Relaxed surfaces of Zn2WO4 (C2/c)

Miller indices refer to the conventional cell with roughly a = 7.9 Å, b = 10.9 Å, c = 4.8 Å, beta = 114.8°. A slab's termination, or an adsorbate's site, needn't be the most stable one. Unless it was free, the lattice is the bulk crystal's, which may come from another functional.

A (010) slab (16 O, 4 W and 8 Zn atoms), relaxed in r2SCAN+U:
28
Lattice="4.7918 0 0 -1.4078 7.1732 0 0 0 24.6588" pbc="T T F"
O 4.427 1.124 7.349
O 1.353 6.049 7.349
W 3.594 0 8.406
Zn 0.769 2.453 8.416
Zn 0.219 4.72 8.416
O 2.137 1.071 9.023
O -1.148 6.103 9.023
O -0.219 1.144 10.117
O 1.208 6.029 10.117
W 1.198 0 10.678
Zn 3.402 2.545 10.929
Zn 2.378 4.629 10.929
O 2.087 1.066 11.8
O -1.099 6.108 11.8
O -0.395 2.521 12.859
O 1.384 4.652 12.859
Zn 3.082 1.042 13.73
Zn 2.698 6.131 13.73
W 0.494 3.587 13.981
O 1.911 2.443 14.542
O -0.923 4.731 14.542
O -0.445 2.516 15.636
O 1.433 4.657 15.636
Zn 0.923 1.134 16.243
Zn 0.065 6.04 16.243
W 2.89 3.587 16.253
O 2.057 2.463 17.31
O 3.723 4.711 17.31

A (24-1) slab (40 O, 10 W and 20 Zn atoms), relaxed in r2SCAN+U:
70
Lattice="9.197 0 0 -1.5733 9.3496 0 0 0 27.5759" pbc="T T F"
O -0.377 4.439 7.215
W -0.548 4.009 8.848
O 0.442 2.338 9.027
O 7.011 3.343 8.95
Zn 0.492 0.389 9.074
O 2.507 1.017 9.267
Zn 7.537 7.493 9.339
O 1.518 4.449 9.442
O 5.569 6.923 9.541
O -0.848 5.704 9.707
O 4.017 3.273 9.814
W 2.336 2.777 9.886
Zn 1.629 8.656 9.857
Zn 1.815 6.327 10.01
Zn 5.903 2.935 10.519
O 3.513 5.948 11.174
W 5.218 6.507 11.209
O 8.542 3.689 11.277
O 6.157 4.881 11.411
Zn 5.976 0.82 11.593
O 1.965 2.559 11.596
O 7.305 7.105 11.629
O 3.754 0.082 11.756
W 8.26 5.414 11.86
O 4.938 8.257 11.945
O 0.743 6.017 11.951
Zn -0.112 1.971 12.064
Zn 7.533 8.977 12.273
Zn 2.509 5.594 13.048
O 5.12 6.284 13.43
O 0.122 8.595 13.396
W 1.816 9.153 13.474
Zn 2.453 3.337 13.602
O 7.874 5.161 13.592
O 2.739 7.48 13.742
O 5.52 0.347 13.834
O 0.385 2.666 13.984
Zn 5.806 4.49 13.974
O 3.139 1.543 14.146
W 4.87 8.023 14.102
O 6.564 8.582 14.18
Zn 5.75 2.233 14.528
Zn -0.847 8.199 15.303
Zn -0.826 5.856 15.512
O 7.517 1.81 15.625
O 1.748 8.919 15.631
W -0.001 2.413 15.716
O 4.506 7.745 15.82
O 0.954 0.721 15.947
O 6.294 5.268 15.98
Zn 2.284 7.006 15.983
O 2.102 2.945 16.165
O -0.282 4.138 16.298
W 3.042 1.32 16.367
O 4.747 1.879 16.402
Zn 2.356 4.892 17.057
Zn 6.444 1.5 17.566
W 5.924 5.05 17.69
Zn 5.058 8.52 17.719
O 4.243 4.554 17.762
O -0.09 2.122 17.869
O 2.69 0.904 18.035
O 6.742 3.377 18.134
Zn 0.722 0.334 18.237
O 5.753 6.81 18.309
O 7.818 5.489 18.549
Zn 7.767 7.438 18.502
O 1.249 4.484 18.626
W -0.389 3.817 18.728
O -0.561 3.387 20.361

A (22-1) slab (32 O, 8 W and 16 Zn atoms), relaxed in r2SCAN+U:
56
Lattice="6.7385 0 0 2.2613 9.2074 0 0 0 27.0345" pbc="T T F"
O 5.805 8.009 7.302
O 1.068 3.653 8.287
O 3.356 5.153 8.505
O 8.164 7.124 8.724
Zn 0.858 1.812 8.796
O 6.264 5.635 8.906
W 6.066 7.556 8.916
Zn 5.018 4.132 8.955
W 1.657 5.216 8.989
Zn 2.669 8.696 9.089
Zn 4.561 1.909 9.551
O 4.384 7.676 9.614
O 6.755 9.152 9.704
O 2.454 2.08 10.383
O 1.72 4.988 10.74
O 6.578 7.132 11.245
O 2.228 8.621 11.268
Zn 4.047 7.456 11.67
O 4.764 1.486 11.754
W 7.275 8.76 11.799
Zn 6.635 5.259 11.872
W 2.579 1.791 12.132
O 5.11 9.124 12.139
Zn 5.85 3.096 12.237
Zn 3.169 5.394 12.352
O 0.883 1.948 12.666
O 3.274 3.433 12.785
O 7.993 5.558 13.471
O 7.41 8.53 13.564
O 3.129 1.447 14.249
O 5.52 2.932 14.369
Zn 5.495 8.694 14.682
Zn 0.553 1.784 14.798
W 3.824 3.09 14.902
O 3.554 4.964 14.896
W 1.389 5.328 15.236
Zn 8.768 8.829 15.163
O 1.639 3.394 15.281
Zn 4.618 6.631 15.364
O 6.436 5.466 15.766
O 2.086 6.956 15.789
O 6.944 9.099 16.294
O 3.949 2.8 16.651
O 1.909 4.935 17.33
O 4.281 6.412 17.421
Zn 1.842 2.971 17.483
Zn 5.995 5.391 17.945
W 7.007 8.872 18.046
Zn 1.385 0.748 18.079
W 2.598 6.532 18.119
O 2.4 8.453 18.128
Zn 5.545 3.068 18.239
O 7.239 6.964 18.311
O 5.308 8.935 18.529
O 5.335 1.228 18.747
O 2.859 6.079 19.732
